Relaxed point defects in InTaO4 (P2/c)

Each is one defect in a periodic cell, named by the atoms that it adds and removes. Nearby atoms may have rearranged, and its site needn't be the most stable one. Unless it was free, the lattice is the bulk crystal's, which may come from another functional.

One interstitial Na atom (In16NaO64Ta16, charge +1), loosely relaxed in r2SCAN:
97
Lattice="9.6849 -5.7991 0.0099 -9.6849 -5.7991 -0.0099 0.2475 -5.7991 -10.3331" pbc="T T T"
O -3.221 -15.09 -9.979
O 1.612 -15.067 -9.987
O -3.244 -9.26 -9.985
O 1.622 -9.264 -10.001
O -3.433 -12.258 -9.855
O 1.396 -12.272 -9.825
O 6.248 -12.271 -9.802
O 1.404 -6.472 -9.818
Ta -2.201 -13.456 -9.069
In 0.222 -10.559 -9.066
In 0.232 -16.364 -9.034
Ta 2.641 -13.456 -9.034
In -4.637 -10.566 -9.045
In 5.059 -10.559 -9.003
Ta -2.204 -7.657 -9.01
Ta 2.639 -7.674 -9.035
O -5.808 -12.272 -8.263
O -0.967 -12.271 -8.268
O 3.886 -12.273 -8.244
O -0.972 -6.459 -8.225
O -1.162 -15.06 -8.095
O -6.017 -9.27 -8.093
O -1.184 -9.291 -8.101
O 3.658 -9.265 -8.068
O 1.57 -13.887 -7.421
O -3.272 -8.103 -7.411
O 1.559 -8.076 -7.409
O 6.402 -8.087 -7.432
O -3.497 -10.92 -7.258
O 1.329 -10.887 -7.251
O 6.206 -10.9 -7.204
O 1.342 -5.091 -7.226
In 0.167 -12.619 -6.467
Ta -7.08 -9.69 -6.49
Ta -2.243 -9.731 -6.494
Ta 2.549 -9.677 -6.471
Ta 7.436 -9.637 -6.507
In -4.672 -6.826 -6.448
In 0.146 -6.795 -6.428
In 4.987 -6.827 -6.449
O -5.869 -10.903 -5.685
O -1.017 -10.914 -5.679
O 3.787 -10.914 -5.713
O -1.017 -5.026 -5.629
O -6.067 -8.105 -5.494
O -1.238 -8.133 -5.513
O 3.606 -8.115 -5.463
O 8.418 -8.073 -5.49
O -3.334 -9.352 -4.855
O -8.165 -9.242 -4.88
O 1.499 -9.282 -4.83
O 6.312 -9.295 -4.84
O 1.292 -12.276 -4.664
O 1.301 -6.464 -4.66
O -3.595 -6.587 -4.597
O 6.113 -6.487 -4.647
In -4.766 -10.58 -3.871
In 0.115 -10.58 -3.875
In 4.756 -10.525 -3.894
Ta -2.326 -7.858 -3.873
Ta -7.165 -7.685 -3.891
Ta 2.512 -7.684 -3.857
Ta 7.359 -7.661 -3.864
Na -2.328 -5.069 -3.872
In 0.276 -4.727 -3.842
O -1.08 -12.286 -3.091
O -1.056 -6.586 -3.149
O -5.953 -6.464 -3.087
O 3.742 -6.477 -3.074
O -1.318 -9.352 -2.891
O -6.151 -9.282 -2.916
O 3.513 -9.241 -2.867
O -1.278 -3.496 -2.896
O 1.415 -8.104 -2.253
O 1.427 -2.316 -2.274
O -3.413 -8.132 -2.233
O 6.3 -8.072 -2.236
O 1.217 -10.902 -2.06
O 6.049 -5.114 -2.057
O -3.637 -5.025 -2.117
O 1.244 -5.114 -2.022
Ta -2.409 -9.731 -1.252
Ta 2.428 -9.688 -1.255
In -4.798 -6.796 -1.318
In 0.02 -6.826 -1.297
In 4.866 -6.82 -1.27
Ta 2.485 -3.878 -1.264
In 0.046 -1.027 -1.288
Ta -2.403 -3.837 -1.229
O -1.155 -10.92 -0.487
O -5.995 -5.091 -0.52
O -1.175 -5.101 -0.53
O 3.704 -5.088 -0.484
O -1.38 -8.103 -0.335
O 3.463 -8.087 -0.315
O -1.369 -2.288 -0.304
O 3.473 -2.276 -0.328

One interstitial Na atom (In16NaO64Ta16, charge -1), loosely relaxed in r2SCAN:
97
Lattice="9.6849 -5.7991 0.0099 -9.6849 -5.7991 -0.0099 0.2475 -5.7991 -10.3331" pbc="T T T"
O -3.215 -15.108 -9.983
O 1.573 -15.033 -9.96
O -3.246 -9.238 -9.974
O 1.638 -9.244 -10.018
O -3.461 -12.285 -9.836
O 1.399 -12.254 -9.804
O 6.245 -12.278 -9.821
O 1.421 -6.442 -9.841
Ta -2.193 -13.454 -9.081
In -4.628 -10.569 -9.057
In 0.212 -10.501 -9.082
Ta 2.652 -7.659 -9.064
In 0.225 -16.371 -9.035
Ta 2.635 -13.448 -9.025
In 5.059 -10.562 -9.005
Ta -2.212 -7.654 -9.001
O -5.806 -12.273 -8.255
O 3.916 -12.292 -8.277
O -0.973 -12.245 -8.307
O -0.99 -6.435 -8.213
O -1.113 -15.014 -8.124
O -6.019 -9.288 -8.1
O -1.197 -9.269 -8.094
O 3.663 -9.237 -8.094
O 6.417 -8.079 -7.46
O 1.53 -8.046 -7.47
O 1.595 -13.889 -7.4
O -3.275 -8.104 -7.397
O -3.497 -10.934 -7.267
O 1.251 -10.838 -7.289
O 6.214 -10.882 -7.22
O 1.339 -5.101 -7.231
In 0.194 -12.587 -6.514
Ta -7.07 -9.713 -6.486
Ta -2.251 -9.745 -6.484
Ta 2.522 -9.655 -6.508
Ta 7.48 -9.627 -6.522
In 4.995 -6.866 -6.446
In -4.681 -6.807 -6.438
In 0.133 -6.802 -6.43
O 3.616 -11.018 -5.928
O -5.859 -10.938 -5.701
O -1.02 -10.94 -5.693
O -1.033 -5.058 -5.623
O -1.146 -13.852 -5.527
O -1.164 -8.203 -5.496
O -6.06 -8.148 -5.496
O 3.601 -8.147 -5.442
O 6.439 -9.165 -4.967
O -8.159 -9.32 -4.877
O -3.296 -9.434 -4.844
O 1.511 -9.295 -4.813
O 1.301 -12.292 -4.682
O -3.494 -6.779 -4.713
O 1.272 -6.472 -4.655
O 6.132 -6.488 -4.658
In 4.613 -10.433 -3.956
In -4.76 -10.606 -3.879
In 0.127 -10.61 -3.892
Ta -2.274 -7.891 -3.865
Ta -7.184 -7.726 -3.905
Ta 7.396 -7.681 -3.917
Na -2.5 -5.087 -3.886
Ta 2.469 -7.695 -3.825
In 0.22 -4.751 -3.835
O -1.047 -12.308 -3.1
O -1.083 -6.556 -3.137
O 3.725 -6.47 -3.085
O -6.015 -6.594 -3.024
O -1.302 -9.419 -2.881
O -6.155 -9.34 -2.922
O -1.308 -3.521 -2.934
O 3.445 -9.111 -2.725
O 6.309 -8.093 -2.268
O 1.384 -2.373 -2.289
O -3.404 -8.173 -2.244
O 1.31 -8.093 -2.248
O 1.216 -10.912 -2.064
O 6.045 -5.148 -2.053
O 1.248 -5.134 -2.029
O -3.513 -5.136 -1.91
Ta -2.414 -9.753 -1.262
In 4.859 -6.86 -1.291
In -4.784 -6.791 -1.342
In -0.006 -6.798 -1.271
Ta 2.489 -3.895 -1.284
In 0.054 -1.038 -1.296
Ta 2.389 -9.682 -1.225
Ta -2.396 -3.832 -1.232
O -1.157 -10.936 -0.484
O -6.018 -5.087 -0.504
O -1.11 -5.062 -0.521
O 3.705 -5.102 -0.487
O -1.393 -8.11 -0.359
O 3.481 -2.279 -0.351
O 3.449 -8.079 -0.29
O -1.338 -2.271 -0.258

One interstitial Na atom (In16NaO64Ta16, atomic moments summing to 0.8 μB), loosely relaxed in r2SCAN:
97
Lattice="9.6849 -5.7991 0.0099 -9.6849 -5.7991 -0.0099 0.2475 -5.7991 -10.3331" pbc="T T T"
O -3.221 -15.101 -9.984
O 1.593 -15.06 -9.977
O -3.251 -9.257 -9.983
O 1.627 -9.262 -10.011
O -3.438 -12.268 -9.861
O 1.394 -12.271 -9.824
O 6.243 -12.28 -9.814
O 1.409 -6.467 -9.829
Ta -2.199 -13.461 -9.078
In -4.635 -10.575 -9.053
In 0.216 -10.546 -9.077
In 0.224 -16.372 -9.037
Ta 2.635 -13.458 -9.036
In 5.059 -10.565 -9.008
Ta -2.208 -7.663 -9.014
Ta 2.642 -7.674 -9.047
O -5.809 -12.277 -8.26
O -0.97 -12.265 -8.286
O 3.888 -12.279 -8.255
O -0.983 -6.455 -8.224
O -1.142 -15.044 -8.112
O -6.016 -9.279 -8.1
O -1.189 -9.289 -8.102
O 3.661 -9.26 -8.079
O 6.403 -8.087 -7.452
O 1.578 -13.895 -7.417
O -3.274 -8.111 -7.408
O 1.551 -8.071 -7.43
O -3.499 -10.934 -7.266
O 1.306 -10.881 -7.269
O 6.201 -10.901 -7.216
O 1.341 -5.101 -7.23
In 0.174 -12.616 -6.488
Ta -7.076 -9.704 -6.493
Ta -2.249 -9.742 -6.495
Ta 2.543 -9.679 -6.485
Ta 7.45 -9.64 -6.516
In -4.675 -6.827 -6.454
In 4.988 -6.851 -6.449
In 0.138 -6.804 -6.434
O 3.743 -10.952 -5.767
O -5.866 -10.924 -5.693
O -1.019 -10.929 -5.69
O -1.019 -5.045 -5.635
O -1.222 -13.873 -5.512
O -1.214 -8.163 -5.509
O -6.06 -8.126 -5.5
O 3.617 -8.145 -5.444
O -3.326 -9.387 -4.859
O -8.155 -9.273 -4.882
O 6.347 -9.26 -4.89
O 1.501 -9.292 -4.829
O 1.295 -12.287 -4.676
O 1.294 -6.474 -4.665
O 6.119 -6.494 -4.656
O -3.574 -6.652 -4.638
In -4.766 -10.596 -3.877
In 0.114 -10.596 -3.885
In 4.717 -10.484 -3.911
Ta -2.317 -7.869 -3.877
Ta -7.164 -7.695 -3.902
Ta 7.371 -7.678 -3.887
Na -2.377 -5.081 -3.884
Ta 2.492 -7.696 -3.847
In 0.256 -4.736 -3.847
O -1.071 -12.303 -3.098
O -1.066 -6.584 -3.149
O -5.959 -6.492 -3.087
O 3.73 -6.481 -3.079
O -1.319 -9.384 -2.893
O -6.145 -9.299 -2.918
O -1.29 -3.507 -2.909
O 3.489 -9.21 -2.817
O 1.374 -8.107 -2.255
O 6.29 -8.09 -2.259
O 1.419 -2.334 -2.284
O -3.416 -8.153 -2.241
O 1.212 -10.914 -2.066
O -3.62 -5.06 -2.069
O 6.044 -5.133 -2.059
O 1.248 -5.124 -2.03
Ta -2.412 -9.744 -1.261
In -4.795 -6.798 -1.333
In 0.006 -6.822 -1.294
In 4.861 -6.84 -1.281
Ta 2.487 -3.886 -1.277
In 0.045 -1.039 -1.294
Ta 2.408 -9.696 -1.245
Ta -2.411 -3.845 -1.236
O -1.158 -10.934 -0.493
O -6.007 -5.099 -0.514
O -1.156 -5.098 -0.533
O 3.704 -5.096 -0.489
O -1.385 -8.114 -0.349
O 3.454 -8.088 -0.31
O -1.362 -2.286 -0.289
O 3.476 -2.279 -0.338

One interstitial Cu atom (CuIn16O64Ta16, charge +1), loosely relaxed in r2SCAN:
97
Lattice="9.6849 -5.7991 0.0099 -9.6849 -5.7991 -0.0099 0.2475 -5.7991 -10.3331" pbc="T T T"
O -3.222 -15.09 -9.996
O 1.635 -15.102 -9.997
O -3.213 -9.293 -9.991
O 1.619 -9.307 -9.987
O -3.428 -12.292 -9.802
O 1.408 -12.303 -9.807
O 6.247 -12.277 -9.816
O 1.385 -6.503 -9.82
Ta -2.193 -13.513 -9.054
Ta 2.667 -13.5 -9.054
Ta -2.187 -7.668 -9.063
In 0.225 -16.366 -9.041
In -4.623 -10.568 -9.043
In 0.217 -10.586 -9.019
In 5.048 -10.563 -9.025
Ta 2.611 -7.709 -9.046
O -5.838 -12.273 -8.3
O 3.883 -12.291 -8.251
O -0.964 -6.48 -8.251
O -0.951 -12.318 -8.214
O -1.197 -15.105 -8.072
O -6.005 -9.291 -8.07
O -1.176 -9.27 -8.09
O 3.677 -9.267 -8.036
O 1.584 -13.946 -7.444
O -3.278 -8.076 -7.427
O 1.562 -8.112 -7.405
O 6.396 -8.087 -7.387
O 1.378 -10.927 -7.251
O -3.521 -10.863 -7.213
O 6.177 -10.911 -7.225
O 1.349 -5.115 -7.237
Ta -7.101 -9.713 -6.464
Ta -2.258 -9.579 -6.461
In 4.83 -6.874 -6.482
In 0.175 -6.817 -6.452
In 0.314 -12.654 -6.449
Ta 2.577 -9.712 -6.434
Ta 7.426 -9.741 -6.448
In -4.701 -6.824 -6.448
Cu -2.306 -12.165 -6.131
O -5.879 -10.927 -5.671
O 3.812 -10.915 -5.654
O -0.922 -10.788 -5.705
O -1.016 -5.104 -5.659
O -6.088 -8.117 -5.488
O -1.258 -8.055 -5.482
O 8.467 -8.094 -5.494
O 3.582 -8.146 -5.444
O -8.193 -9.286 -4.855
O -3.337 -9.294 -4.822
O 1.489 -9.292 -4.827
O 6.365 -9.31 -4.82
O 1.298 -12.283 -4.62
O 6.047 -6.551 -4.6
O -3.57 -6.493 -4.647
O 1.281 -6.494 -4.641
In -4.759 -10.574 -3.872
In 4.933 -10.577 -3.853
Ta -7.155 -7.707 -3.858
In 0.113 -4.775 -3.858
In 0.108 -10.561 -3.841
Ta 7.352 -7.758 -3.8
Ta -2.334 -7.677 -3.841
Ta 2.495 -7.701 -3.834
O -1.105 -12.296 -3.112
O -5.925 -6.504 -3.081
O -1.091 -6.483 -3.071
O 3.736 -6.494 -3.07
O -6.156 -9.304 -2.906
O -1.314 -9.289 -2.9
O 3.53 -9.303 -2.893
O -1.308 -3.504 -2.889
O -3.408 -8.104 -2.233
O 1.422 -8.129 -2.234
O 6.266 -8.126 -2.214
O 1.429 -2.325 -2.247
O 1.219 -10.928 -2.054
O -3.624 -5.119 -2.059
O 1.214 -5.122 -2.053
O 6.055 -5.112 -2.062
Ta -2.394 -9.717 -1.289
Ta 2.461 -9.729 -1.277
In -4.814 -6.84 -1.271
In 0.038 -6.835 -1.273
In 4.869 -6.823 -1.277
Ta -2.393 -3.934 -1.257
Ta 2.451 -3.918 -1.276
In 0.03 -1.035 -1.299
O -1.155 -10.915 -0.509
O -5.986 -5.125 -0.508
O -1.155 -5.128 -0.479
O 3.685 -5.118 -0.491
O -1.361 -8.117 -0.315
O 3.487 -8.125 -0.325
O -1.371 -2.305 -0.335
O 3.467 -2.324 -0.313

One interstitial Cu atom (CuIn16O64Ta16, charge +3, atomic moments summing to 1.9 μB), loosely relaxed in r2SCAN:
97
Lattice="9.6849 -5.7991 0.0099 -9.6849 -5.7991 -0.0099 0.2475 -5.7991 -10.3331" pbc="T T T"
O -3.205 -15.085 -9.975
O 1.623 -15.053 -9.987
O -3.249 -9.269 -10.002
O 1.625 -9.252 -10.012
O -3.42 -12.235 -9.888
O 1.395 -12.253 -9.832
O 6.265 -12.269 -9.822
O 1.417 -6.459 -9.816
Ta -2.202 -13.427 -9.09
In -4.656 -10.565 -9.054
In 0.24 -10.554 -9.066
In 0.264 -16.364 -9.044
Ta 2.646 -13.427 -9.044
In 5.053 -10.555 -9.02
Ta 2.647 -7.679 -9.044
Ta -2.19 -7.629 -9.008
O -5.808 -12.259 -8.282
O -0.972 -12.268 -8.266
O 3.899 -12.254 -8.257
O -0.971 -6.436 -8.211
O -1.143 -15.068 -8.095
O -6.015 -9.254 -8.111
O -1.186 -9.285 -8.121
O 3.668 -9.253 -8.076
O 1.581 -13.865 -7.43
O -3.252 -8.073 -7.416
O 1.571 -8.07 -7.412
O 6.402 -8.085 -7.417
O -3.499 -10.908 -7.271
O 1.322 -10.875 -7.248
O 6.212 -10.879 -7.213
O 1.301 -5.063 -7.189
Ta 7.437 -9.603 -6.57
In 0.173 -12.611 -6.465
Ta -7.07 -9.665 -6.514
Ta -2.234 -9.729 -6.523
Ta 2.551 -9.671 -6.485
In -4.667 -6.806 -6.467
In 4.958 -6.8 -6.467
In 0.162 -6.809 -6.431
O -5.876 -10.886 -5.691
O -1.035 -10.903 -5.665
O 3.792 -10.92 -5.737
O -6.04 -8.089 -5.498
O -1.226 -8.13 -5.508
O 3.636 -8.125 -5.453
O 8.392 -8.077 -5.501
O -1.098 -5.035 -5.505
O -3.357 -9.302 -4.874
O -8.164 -9.187 -4.918
O 1.522 -9.269 -4.833
O 1.297 -12.256 -4.67
O 6.359 -9.411 -4.75
O 1.291 -6.46 -4.667
O 6.106 -6.498 -4.666
O -3.507 -6.473 -4.594
In -4.78 -10.563 -3.88
In 0.14 -10.563 -3.884
In 4.662 -10.503 -3.904
Ta -2.32 -7.911 -3.882
Ta -7.159 -7.667 -3.903
Ta 2.519 -7.667 -3.862
Ta 7.365 -7.616 -3.872
Cu -2.321 -5.071 -3.884
In 0.383 -4.703 -3.852
O -1.134 -6.472 -3.171
O -1.06 -12.297 -3.09
O -5.931 -6.46 -3.098
O 3.748 -6.457 -3.085
O -1.314 -3.613 -3.006
O -6.161 -9.269 -2.931
O -1.283 -9.302 -2.89
O 3.525 -9.187 -2.848
O -3.414 -8.13 -2.256
O 1.4 -8.089 -2.267
O -3.541 -5.035 -2.26
O 1.408 -2.326 -2.302
O 6.339 -8.077 -2.244
O 1.236 -10.886 -2.072
O 6.08 -5.104 -2.089
O 1.253 -5.12 -2.019
Ta 2.43 -9.663 -1.251
In -4.8 -6.807 -1.333
In 0.029 -6.805 -1.299
In 4.873 -6.812 -1.29
Ta 2.495 -3.872 -1.269
In 0.088 -1 -1.288
Ta -2.405 -9.73 -1.24
Ta -2.391 -3.804 -1.184
O -5.94 -5.062 -0.575
O -1.142 -10.909 -0.493
O -1.167 -5.08 -0.54
O 3.724 -5.075 -0.505
O -1.387 -8.073 -0.348
O 3.464 -8.065 -0.325
O -1.357 -2.287 -0.336
O 3.474 -2.27 -0.343

One interstitial Cu atom (CuIn16O64Ta16, charge -1), loosely relaxed in r2SCAN:
97
Lattice="9.6849 -5.7991 0.0099 -9.6849 -5.7991 -0.0099 0.2475 -5.7991 -10.3331" pbc="T T T"
O -3.213 -15.083 -10.023
O 1.595 -15.086 -10.014
O 1.65 -9.285 -10.028
O -3.247 -9.247 -10.017
O -3.429 -12.27 -9.857
O 1.391 -6.5 -9.889
O 1.405 -12.276 -9.827
O 6.215 -12.271 -9.821
In 0.215 -16.408 -9.066
Ta -2.179 -13.468 -9.102
Ta 2.639 -13.485 -9.053
In -4.616 -10.569 -9.088
In 0.225 -10.534 -9.061
In 5.034 -10.534 -9.076
Ta 2.629 -7.666 -9.076
Ta -2.263 -7.655 -8.982
O -5.814 -12.281 -8.28
O -0.939 -12.283 -8.293
O 3.868 -12.278 -8.274
O -0.982 -6.48 -8.237
O -1.166 -15.069 -8.145
O -6.019 -9.292 -8.121
O -1.209 -9.303 -8.085
O 3.654 -9.267 -8.076
O 1.543 -8.084 -7.451
O 6.415 -8.082 -7.488
O 1.576 -13.903 -7.434
O -3.319 -8.127 -7.385
O -3.509 -10.938 -7.281
O 1.341 -10.889 -7.256
O 6.154 -10.907 -7.295
O 1.361 -5.103 -7.262
In 0.172 -12.641 -6.481
Ta -2.261 -9.754 -6.499
Ta -7.071 -9.712 -6.497
Ta 2.564 -9.67 -6.48
Ta 7.411 -9.696 -6.543
In 5.016 -6.863 -6.463
In -4.68 -6.775 -6.466
In 0.149 -6.82 -6.434
O -1.066 -5.122 -5.839
O -5.858 -10.924 -5.71
O -1.002 -10.931 -5.747
O 3.794 -10.881 -5.689
O -1.256 -8.157 -5.531
O 8.488 -8.16 -5.483
O -6.026 -8.102 -5.541
O 3.561 -8.085 -5.494
O 6.28 -9.252 -4.96
O -3.358 -9.363 -4.87
O 1.462 -9.252 -4.867
O -8.116 -9.245 -4.884
O 1.308 -12.29 -4.678
O 6.127 -6.532 -4.658
O 1.263 -6.429 -4.652
O -3.52 -6.459 -4.644
In -4.734 -10.644 -3.891
In 0.103 -10.559 -3.924
In 4.872 -10.466 -3.881
Ta -2.368 -7.839 -3.91
Ta -7.097 -7.665 -3.917
Ta 2.462 -7.652 -3.881
Ta 7.42 -7.729 -3.862
In 0.1 -4.526 -3.871
Cu -2.194 -5.104 -3.394
O -1.192 -12.106 -3.228
O -5.873 -6.446 -3.153
O -1.063 -6.76 -3.099
O 3.729 -6.496 -3.087
O -6.097 -9.301 -2.967
O -1.351 -9.374 -2.933
O 3.476 -9.268 -2.912
O -0.917 -2.795 -2.448
O -3.454 -8.149 -2.281
O 1.407 -8.099 -2.262
O 6.242 -8.12 -2.281
O 1.62 -2.219 -2.246
O 1.188 -10.91 -2.096
O 1.257 -5.075 -2.075
O -3.663 -5.063 -2.037
O 6.031 -5.13 -2.046
In -0.034 -1.085 -1.394
Ta -2.396 -9.735 -1.305
Ta 2.409 -9.715 -1.299
In -4.797 -6.802 -1.323
In 0.047 -6.784 -1.303
In 4.86 -6.85 -1.291
Ta 2.495 -3.873 -1.327
Ta -2.287 -3.754 -1.274
O -1.165 -10.939 -0.526
O -6.033 -5.113 -0.532
O -1.138 -5.088 -0.53
O 3.699 -5.105 -0.53
O -1.372 -8.104 -0.382
O 3.448 -8.109 -0.34
O 3.528 -2.306 -0.305
O -1.364 -2.294 -0.147

One interstitial Cu atom (CuIn16O64Ta16, charge -3), loosely relaxed in r2SCAN:
97
Lattice="9.6849 -5.7991 0.0099 -9.6849 -5.7991 -0.0099 0.2475 -5.7991 -10.3331" pbc="T T T"
O -3.178 -15.092 -10.05
O 1.604 -15.103 -10.003
O -3.257 -9.258 -10.018
O 1.652 -9.265 -10.016
O -3.407 -12.281 -9.859
O 1.392 -6.513 -9.877
O 1.387 -12.288 -9.817
O 6.222 -12.278 -9.799
In 0.211 -16.408 -9.054
Ta -2.145 -13.478 -9.126
Ta 2.645 -13.476 -9.068
In -4.592 -10.613 -9.07
In 0.21 -10.52 -9.076
In 5.064 -10.49 -9.049
Ta -2.252 -7.676 -8.984
Ta 2.625 -7.657 -9.016
O -0.93 -12.284 -8.297
O 3.866 -12.263 -8.288
O -0.971 -6.493 -8.253
O -5.808 -12.29 -8.22
O -5.974 -9.275 -8.154
O -1.151 -15.065 -8.113
O -1.216 -9.317 -8.064
O 3.627 -9.27 -8.054
O 6.385 -8.113 -7.616
O 1.598 -13.903 -7.455
O -3.307 -8.136 -7.377
O 1.503 -8.094 -7.444
O -3.495 -10.964 -7.258
O 1.336 -10.893 -7.268
O 6.129 -10.871 -7.285
O 1.363 -5.103 -7.253
In 0.19 -12.647 -6.489
Ta -2.273 -9.764 -6.466
Ta -7.012 -9.721 -6.53
Ta 7.38 -9.622 -6.496
In -4.657 -6.742 -6.49
Ta 2.55 -9.687 -6.438
In 5.075 -6.96 -6.376
In 0.124 -6.797 -6.421
O -1.231 -5.216 -5.879
O -5.833 -10.934 -5.708
O -0.993 -10.934 -5.746
O 3.808 -10.857 -5.651
O -5.955 -8.078 -5.561
O -1.25 -8.159 -5.497
O 3.447 -8.065 -5.517
O 8.453 -8.11 -5.525
O 5.961 -8.863 -5.24
O -8.006 -9.184 -4.974
O -3.361 -9.353 -4.859
O 1.438 -9.317 -4.833
O 1.339 -12.291 -4.697
O -3.549 -6.494 -4.658
O 1.255 -6.522 -4.658
O 6.184 -6.427 -4.608
In -4.732 -10.637 -3.88
In 0.08 -10.617 -3.899
In 5.011 -10.395 -3.856
Ta -2.37 -7.798 -3.896
Ta 7.365 -7.802 -3.854
Ta -7.049 -7.657 -3.946
Ta 2.456 -7.692 -3.854
Cu -2.105 -4.803 -3.903
In 0.308 -4.511 -3.792
O -1.157 -12.167 -3.191
O -5.861 -6.43 -3.151
O 3.72 -6.506 -3.087
O -6.072 -9.282 -2.952
O -1.221 -6.643 -3.015
O -1.327 -9.347 -2.936
O 3.47 -9.318 -2.912
O -1.064 -2.813 -2.392
O -3.469 -8.196 -2.281
O 6.129 -8.138 -2.288
O 1.581 -2.286 -2.303
O 1.375 -8.138 -2.248
O 1.197 -10.949 -2.075
O -3.684 -5.134 -1.952
O 6.048 -5.148 -2.039
O 1.401 -5.17 -1.921
In -0.047 -1.136 -1.385
Ta -2.374 -9.756 -1.323
Ta 2.412 -9.743 -1.294
In -4.792 -6.826 -1.323
In 0.032 -6.772 -1.323
In 4.851 -6.827 -1.268
Ta -2.37 -3.81 -1.327
Ta 2.534 -3.849 -1.281
O -1.151 -10.956 -0.52
O -6.053 -5.137 -0.493
O -1.146 -5.082 -0.544
O 3.767 -5.071 -0.497
O -1.334 -8.134 -0.398
O 3.434 -8.108 -0.362
O 3.542 -2.289 -0.26
O -1.362 -2.336 -0.121

One interstitial Cu atom (CuIn16O64Ta16, charge -2, atomic moments summing to 0.8 μB), loosely relaxed in r2SCAN:
97
Lattice="9.6849 -5.7991 0.0099 -9.6849 -5.7991 -0.0099 0.2475 -5.7991 -10.3331" pbc="T T T"
O -3.214 -15.07 -10.029
O 1.59 -15.088 -10.008
O 1.654 -9.27 -10.033
O -3.269 -9.227 -10.02
O -3.424 -12.255 -9.866
O 1.408 -6.488 -9.879
O 1.4 -12.272 -9.82
O 6.225 -12.254 -9.806
In 0.215 -16.408 -9.054
Ta -2.181 -13.461 -9.112
Ta 2.636 -13.478 -9.051
In -4.612 -10.567 -9.087
In 0.216 -10.519 -9.07
In 5.041 -10.518 -9.07
Ta 2.639 -7.663 -9.072
Ta -2.267 -7.663 -8.985
O -5.806 -12.281 -8.267
O -0.944 -12.284 -8.291
O 3.868 -12.272 -8.278
O -1.164 -15.06 -8.152
O -0.977 -6.488 -8.248
O -6.009 -9.284 -8.128
O -1.214 -9.307 -8.073
O 3.65 -9.263 -8.068
O 1.537 -8.092 -7.455
O 6.4 -8.086 -7.515
O 1.574 -13.909 -7.437
O -3.317 -8.13 -7.378
O -3.509 -10.943 -7.281
O 1.336 -10.893 -7.261
O 6.143 -10.893 -7.296
O 1.364 -5.105 -7.259
In 0.167 -12.65 -6.483
Ta -2.269 -9.76 -6.489
Ta -7.054 -9.717 -6.503
Ta 2.553 -9.675 -6.475
Ta 7.417 -9.683 -6.544
In -4.67 -6.765 -6.475
In 5.03 -6.879 -6.441
In 0.143 -6.828 -6.442
O -1.098 -5.155 -5.89
O -5.847 -10.929 -5.711
O -1.007 -10.94 -5.75
O 3.783 -10.888 -5.688
O -6.008 -8.096 -5.556
O -1.254 -8.166 -5.526
O 8.484 -8.172 -5.491
O 3.557 -8.101 -5.487
O 6.253 -9.239 -4.981
O -3.363 -9.362 -4.867
O 1.45 -9.268 -4.865
O -8.08 -9.245 -4.898
O 1.311 -12.301 -4.686
O 1.266 -6.455 -4.673
O -3.518 -6.459 -4.649
O 6.131 -6.537 -4.649
In -4.721 -10.663 -3.89
In 0.091 -10.582 -3.923
In 4.875 -10.457 -3.886
Ta -2.368 -7.834 -3.908
Ta -7.085 -7.674 -3.929
Ta 2.46 -7.66 -3.871
In 0.12 -4.538 -3.891
Ta 7.425 -7.783 -3.828
Cu -2.181 -5.098 -3.415
O -1.189 -12.114 -3.218
O -5.872 -6.446 -3.159
O -1.066 -6.779 -3.084
O 3.711 -6.488 -3.086
O -6.079 -9.299 -2.968
O -1.357 -9.383 -2.937
O 3.468 -9.273 -2.909
O -0.946 -2.766 -2.408
O -3.452 -8.145 -2.281
O 1.4 -8.099 -2.255
O 6.194 -8.106 -2.266
O 1.62 -2.228 -2.262
O 1.193 -10.904 -2.099
O -3.662 -5.068 -2.063
O 1.291 -5.092 -2.055
O 6.027 -5.12 -2.037
In -0.031 -1.079 -1.386
Ta -2.391 -9.734 -1.307
Ta 2.405 -9.71 -1.291
In -4.791 -6.79 -1.332
In 0.047 -6.767 -1.299
In 4.852 -6.836 -1.274
Ta 2.502 -3.865 -1.331
Ta -2.293 -3.737 -1.295
O -1.159 -10.924 -0.514
O -6.034 -5.11 -0.53
O -1.139 -5.087 -0.53
O 3.706 -5.091 -0.516
O -1.37 -8.097 -0.386
O 3.433 -8.102 -0.34
O 3.539 -2.293 -0.301
O -1.345 -2.306 -0.119
